Relaxed crystal structures

Nd4OS4Cl2 (Cmc21), relaxed in r2SCAN+rVV10:
{"group": "Cmc2_1", "cell": {"a": 9.092, "b": 16.025, "c": 6.859}, "sites": [["Nd", "4a", 0, 0.1833, 0], ["Nd", "4a", 0, 0.3051, 0.4492], ["Nd", "8b", 0.2065, 0.099, 0.4684], ["O", "4a", 0, 0.1673, 0.3425], ["S", "4a", 0, 0.0388, 0.7538], ["S", "4a", 0, 0.3693, 0.0694], ["S", "8b", 0.2085, 0.2389, 0.7308], ["Cl", "8b", 0.1984, 0.4345, 0.573]]}

Nd2InNbO7 (Imma), relaxed in r2SCAN+rVV10:
{"group": "Imma", "cell": {"a": 7.399, "b": 7.603, "c": 10.623}, "sites": [["Nd", "4a", 0, 0, 0], ["Nd", "4c", 0.25, 0.25, 0.25], ["In", "4d", 0.25, 0.25, 0.75], ["Nb", "4b", 0, 0, 0.5], ["O", "4e", 0, 0.25, 0.1266], ["O", "4e", 0, 0.25, 0.439], ["O", "4e", 0, 0.25, 0.8483], ["O", "16j", 0.1976, 0.0287, 0.6239]]}

Nd4Al2O9 (P21/c), relaxed in r2SCAN+rVV10:
{"group": "P2_1/c", "cell": {"a": 7.738, "b": 10.873, "c": 11.315, "beta": 109.46}, "sites": [["Nd", "4e", 0.025, 0.1004, 0.2898], ["Nd", "4e", 0.1662, 0.6248, 0.5711], ["Nd", "4e", 0.3349, 0.1219, 0.9122], ["Nd", "4e", 0.4721, 0.5843, 0.1865], ["Al", "4e", 0.1522, 0.191, 0.6198], ["Al", "4e", 0.2763, 0.693, 0.8708], ["O", "4e", 0.0649, 0.7415, 0.8814], ["O", "4e", 0.067, 0.0084, 0.8961], ["O", "4e", 0.1402, 0.2299, 0.4681], ["O", "4e", 0.2017, 0.0392, 0.6735], ["O", "4e", 0.2678, 0.7222, 0.2361], ["O", "4e", 0.2825, 0.2198, 0.2476], ["O", "4e", 0.2828, 0.5374, 0.8358], ["O", "4e", 0.419, 0.736, 0.0189], ["O", "4e", 0.4237, 0.0043, 0.1073]]}

Nd3SbO3 (C2/m), relaxed in r2SCAN+rVV10:
{"group": "C2/m", "cell": {"a": 13.591, "b": 4.024, "c": 12.122, "beta": 118.75}, "sites": [["Nd", "4i", 0.1188, 0, 0.4426], ["Nd", "4i", 0.1289, 0, 0.8977], ["Nd", "4i", 0.3459, 0, 0.7937], ["Sb", "4i", 0.3779, 0, 0.3186], ["O", "4i", 0.064, 0, 0.2017], ["O", "4i", 0.3107, 0, 0.5892], ["O", "4i", 0.3395, 0, 0.9888]]}

Nd(OH)2F (P21/m), relaxed in r2SCAN+rVV10:
{"group": "P2_1/m", "cell": {"a": 6.198, "b": 3.734, "c": 6.215, "beta": 118.49}, "sites": [["Nd", "2e", 0.1664, 0.25, 0.3273], ["O", "2e", 0.5884, 0.25, 0.3905], ["O", "2e", 0.8068, 0.25, 0.9198], ["H", "2e", 0.6194, 0.25, 0.2528], ["H", "2e", 0.6401, 0.25, 0.8917], ["F", "2e", 0.1014, 0.25, 0.6817]]}

Nd4B4O11F2 (C2/c), relaxed in r2SCAN+rVV10:
{"group": "C2/c", "cell": {"a": 13.829, "b": 4.69, "c": 13.926, "beta": 91.18}, "sites": [["Nd", "8f", 0.058, 0.0259, 0.3705], ["Nd", "8f", 0.2214, 0.0232, 0.1276], ["B", "8f", 0.0926, 0.4821, 0.2148], ["B", "8f", 0.0942, 0.4503, 0.5267], ["O", "4e", 0, 0.3585, 0.25], ["O", "8f", 0.0802, 0.1634, 0.5369], ["O", "8f", 0.0874, 0.3751, 0.107], ["O", "8f", 0.0996, 0.2193, 0.7248], ["O", "8f", 0.112, 0.4443, 0.9375], ["O", "8f", 0.1716, 0.3194, 0.2573], ["F", "8f", 0.2303, 0.0216, 0.4256]]}
